Relaxed structures: R-3m BaNiF6(11-20) on P63/mmc MoTe2(0001)

3 cells of BaNiF6(11-20) on 8 of MoTe2(0001), with [0001] along [11-20]; the film is strained by +2.6% and −2.1% in the plane and +0.3% along its normal. The learned potential PET-MAD placed the film on the substrate, for up to three pairs of terminations. DFT then relaxed up to 6 Å on each side of the interface, with the rest of the substrate held and the rest of the film rigid, and the same atoms of each slab alone.

The interface (15 Ba, 90 F, 32 Mo, 15 Ni and 64 Te atoms), relaxed in r2SCAN+rVV10:
216
Lattice="7.0916 0 0 0 12.2831 0 0 0 57.6" pbc="T T F"
Te 1.768 1.024 6.516
Te 5.314 1.024 6.516
Te 3.541 4.094 6.516
Te 7.087 4.094 6.516
Te 1.768 7.165 6.516
Te 5.314 7.165 6.516
Te 3.541 10.236 6.516
Te 7.087 10.236 6.516
Mo 3.539 2.048 8.306
Mo 7.085 2.048 8.306
Mo 1.766 5.119 8.306
Mo 5.312 5.119 8.306
Mo 3.539 8.19 8.306
Mo 7.085 8.19 8.306
Mo 1.766 11.26 8.306
Mo 5.312 11.26 8.306
Te 1.767 1.024 10.1
Te 5.313 1.024 10.1
Te 3.54 4.094 10.1
Te 7.086 4.094 10.1
Te 1.767 7.165 10.1
Te 5.313 7.165 10.1
Te 3.54 10.236 10.1
Te 7.086 10.236 10.1
Te 0 2.047 13.578
Te 3.546 2.047 13.578
Te 1.773 5.118 13.578
Te 5.319 5.118 13.578
Te 0 8.189 13.578
Te 3.546 8.189 13.578
Te 1.773 11.259 13.578
Te 5.319 11.259 13.578
Mo 1.773 1.024 15.373
Mo 5.319 1.024 15.373
Mo 0 4.094 15.373
Mo 3.546 4.094 15.373
Mo 1.773 7.165 15.373
Mo 5.319 7.165 15.373
Mo 0 10.236 15.373
Mo 3.546 10.236 15.373
Te 0 2.047 17.168
Te 3.546 2.047 17.168
Te 1.773 5.118 17.168
Te 5.319 5.118 17.168
Te 0 8.189 17.168
Te 3.546 8.189 17.168
Te 1.773 11.259 17.168
Te 5.319 11.259 17.168
Te 1.773 1.024 20.697
Te 5.319 1.024 20.697
Te 0 4.094 20.697
Te 3.546 4.094 20.697
Te 1.773 7.165 20.697
Te 5.319 7.165 20.697
Te 0 10.236 20.697
Te 3.546 10.236 20.697
Mo 0 2.047 22.492
Mo 3.546 2.047 22.492
Mo 1.773 5.118 22.492
Mo 5.319 5.118 22.492
Mo 0 8.189 22.492
Mo 3.546 8.189 22.492
Mo 1.773 11.259 22.492
Mo 5.319 11.259 22.492
Te 1.773 1.024 24.288
Te 5.319 1.024 24.288
Te 0 4.094 24.288
Te 3.546 4.094 24.288
Te 1.773 7.165 24.288
Te 5.319 7.165 24.288
Te 0 10.236 24.288
Te 3.546 10.236 24.288
Te 5.295 5.105 27.735
Te 3.496 8.222 27.721
Te 7.065 8.215 27.706
Te 5.266 11.306 27.749
Te 3.514 2.058 27.779
Te 7.052 2.065 27.793
Te 1.735 5.125 27.768
Te 1.738 11.304 27.753
Mo 3.525 4.113 29.548
Mo 1.733 7.198 29.529
Mo 5.283 7.179 29.471
Mo 3.506 10.257 29.541
Mo 7.04 10.259 29.505
Mo 5.279 1.042 29.588
Mo 1.739 1.052 29.576
Mo 7.052 4.117 29.576
Te 1.751 5.161 31.341
Te 5.28 5.183 31.334
Te 3.537 8.192 31.301
Te 7.021 8.212 31.283
Te 1.718 11.258 31.334
Te 5.283 11.251 31.348
Te 3.512 2.083 31.386
Te 7.053 2.071 31.394
F 3.024 11.865 33.708
F 5.218 3.527 33.848
F 0.346 4.822 33.757
F 5.256 0.844 33.858
F 0.592 7.64 33.943
F 2.723 9.044 33.922
Ni 4.087 0.173 35.028
F 3.038 1.637 35.013
Ni 6.343 4.23 35.045
F 5.302 5.698 34.969
F 5.111 10.976 34.989
F 0.311 2.776 35.066
F 2.752 6.909 35.118
F 0.575 9.787 35.111
Ni 1.665 8.349 35.166
Ba 0.498 0.154 35.369
Ba 2.818 4.253 35.369
Ba 5.209 8.34 35.395
F 2.965 11.751 36.233
F 0.345 4.957 36.268
F 5.14 0.804 36.357
F 5.267 3.601 36.351
F 0.594 7.657 36.425
F 2.75 9.056 36.411
F 0.572 1.512 37.602
F 2.729 2.882 37.598
F 2.931 5.597 37.61
F 5.099 6.969 37.602
F 5.301 9.71 37.603
F 0.376 11.083 37.61
F 2.717 0.769 38.827
Ni 1.652 2.199 38.85
Ba 5.197 2.199 38.822
F 0.586 3.628 38.826
F 5.081 4.864 38.847
Ba 0.468 6.29 38.847
F 2.952 7.717 38.839
F 0.353 8.965 38.844
Ba 2.837 10.391 38.843
F 5.314 11.817 38.845
Ni 4.015 6.29 38.853
Ni 6.381 10.392 38.854
F 0.583 1.492 40.078
F 2.72 2.906 40.081
F 2.946 5.587 40.078
F 5.084 7 40.081
F 5.31 9.681 40.078
F 0.356 11.094 40.081
F 5.085 0.86 41.237
F 5.311 3.537 41.239
F 0.357 4.955 41.237
F 0.583 7.632 41.239
F 2.721 9.049 41.237
F 2.947 11.726 41.239
Ba 0.471 0.156 42.475
Ni 4.016 0.153 42.475
F 2.943 1.561 42.474
F 0.363 2.84 42.475
Ni 6.38 4.247 42.475
Ba 2.835 4.25 42.475
F 5.306 5.656 42.474
F 2.727 6.935 42.475
Ni 1.652 8.342 42.475
Ba 5.199 8.345 42.475
F 0.579 9.75 42.474
F 5.091 11.029 42.475
F 5.084 0.858 43.714
F 5.31 3.539 43.712
F 0.356 4.953 43.714
F 0.583 7.634 43.712
F 2.72 9.047 43.714
F 2.946 11.728 43.712
F 0.583 1.49 44.873
F 2.721 2.907 44.871
F 2.947 5.584 44.873
F 5.085 7.002 44.871
F 5.311 9.679 44.873
F 0.357 11.096 44.871
F 2.721 0.782 46.112
Ni 1.653 2.199 46.103
Ba 5.199 2.202 46.147
F 0.587 3.618 46.114
F 5.085 4.877 46.112
Ba 0.472 6.296 46.147
Ni 4.017 6.294 46.103
F 2.951 7.713 46.114
F 0.357 8.971 46.112
Ba 2.835 10.39 46.147
Ni 6.381 10.388 46.103
F 5.315 11.807 46.114
F 0.588 1.501 47.346
F 2.717 2.893 47.349
F 2.952 5.595 47.346
F 5.081 6.988 47.349
F 5.316 9.69 47.346
F 0.353 11.082 47.349
F 5.101 0.836 48.575
F 5.309 3.566 48.569
F 0.373 4.931 48.575
F 0.581 7.66 48.569
F 2.737 9.025 48.575
F 2.945 11.755 48.569
Ba 0.476 0.154 49.691
Ba 2.84 4.249 49.691
Ba 5.204 8.343 49.691
Ni 4.021 0.152 49.846
Ni 6.385 4.247 49.846
Ni 1.657 8.341 49.846
F 2.97 1.598 49.867
F 0.346 2.803 49.863
F 5.334 5.692 49.867
F 2.71 6.897 49.863
F 0.606 9.786 49.867
F 5.074 10.991 49.863
F 5.298 3.572 51.05
F 0.571 7.666 51.05
F 2.935 11.76 51.05
F 5.103 0.817 51.062
F 0.375 4.912 51.062
F 2.739 9.006 51.062

The strained slab of R-3m BaNiF6(11-20) alone (15 Ba, 90 F and 15 Ni atoms), relaxed in r2SCAN+rVV10:
120
Lattice="7.0916 0 0 0 12.2831 0 0 0 30.24" pbc="T T F"
F 5.133 0.682 6.557
F 0.405 4.776 6.556
F 2.769 8.87 6.556
F 5.3 3.479 6.68
F 0.572 7.575 6.68
F 2.937 11.668 6.679
F 2.998 1.593 7.683
F 5.362 5.688 7.683
F 0.635 9.783 7.684
Ni 4.035 0.143 7.818
Ni 6.399 4.238 7.818
Ni 1.672 8.332 7.819
Ba 0.488 0.134 7.95
F 0.341 2.789 7.928
Ba 2.852 4.228 7.95
F 2.704 6.882 7.927
Ba 5.216 8.322 7.95
F 5.069 10.977 7.929
F 5.129 0.92 9.018
F 0.403 5.014 9.017
F 2.767 9.107 9.018
F 5.311 3.682 9.138
F 0.583 7.777 9.138
F 2.946 11.87 9.137
F 0.606 1.429 10.307
F 2.732 2.828 10.272
F 2.97 5.523 10.307
F 5.096 6.922 10.272
F 5.335 9.617 10.307
F 0.368 11.017 10.273
Ni 1.658 2.17 11.529
Ba 5.203 2.18 11.472
F 0.596 3.588 11.467
Ba 0.475 6.275 11.472
Ni 4.022 6.265 11.529
F 2.96 7.683 11.468
Ba 2.839 10.369 11.472
Ni 6.386 10.359 11.529
F 5.324 11.777 11.467
F 2.724 0.761 11.583
F 5.088 4.855 11.583
F 0.36 8.95 11.583
F 0.573 1.493 12.754
F 2.71 2.907 12.756
F 2.936 5.588 12.754
F 5.074 7.001 12.756
F 5.3 9.682 12.754
F 0.346 11.095 12.756
F 5.075 0.861 13.912
F 5.301 3.538 13.915
F 0.347 4.956 13.912
F 0.573 7.633 13.915
F 2.711 9.05 13.912
F 2.937 11.727 13.915
Ba 0.461 0.157 15.15
F 2.933 1.562 15.149
Ba 2.825 4.251 15.15
F 5.296 5.657 15.149
Ba 5.189 8.346 15.15
F 0.569 9.751 15.149
Ni 4.006 0.154 15.15
F 0.353 2.841 15.15
Ni 6.37 4.248 15.15
F 2.717 6.936 15.15
Ni 1.642 8.343 15.15
F 5.081 11.03 15.15
F 5.074 0.859 16.389
F 5.3 3.54 16.387
F 0.346 4.954 16.389
F 0.573 7.635 16.387
F 2.71 9.048 16.389
F 2.936 11.729 16.387
F 0.573 1.491 17.548
F 2.711 2.908 17.546
F 2.937 5.585 17.548
F 5.075 7.003 17.546
F 5.301 9.68 17.548
F 0.347 11.097 17.546
F 2.711 0.783 18.787
Ni 1.643 2.2 18.778
Ba 5.189 2.203 18.822
F 0.577 3.619 18.789
F 5.075 4.878 18.787
Ba 0.462 6.297 18.822
Ni 4.007 6.295 18.778
F 2.941 7.714 18.789
F 0.347 8.972 18.787
Ba 2.825 10.391 18.822
Ni 6.371 10.389 18.778
F 5.305 11.808 18.789
F 0.578 1.502 20.021
F 2.707 2.894 20.024
F 2.942 5.596 20.021
F 5.071 6.989 20.024
F 5.306 9.691 20.021
F 0.343 11.083 20.024
F 5.299 3.567 21.245
F 0.571 7.661 21.245
F 2.935 11.756 21.245
F 5.091 0.837 21.25
F 0.363 4.931 21.25
F 2.727 9.026 21.25
Ba 0.466 0.155 22.366
Ba 2.83 4.25 22.366
Ba 5.194 8.344 22.366
Ni 4.011 0.153 22.521
F 2.96 1.599 22.542
F 0.336 2.804 22.538
Ni 6.375 4.248 22.521
F 5.324 5.693 22.542
F 2.7 6.898 22.538
Ni 1.647 8.342 22.521
F 0.596 9.787 22.542
F 5.064 10.992 22.538
F 5.093 0.818 23.737
F 5.288 3.573 23.725
F 0.365 4.913 23.737
F 0.561 7.667 23.725
F 2.729 9.007 23.737
F 2.925 11.761 23.725
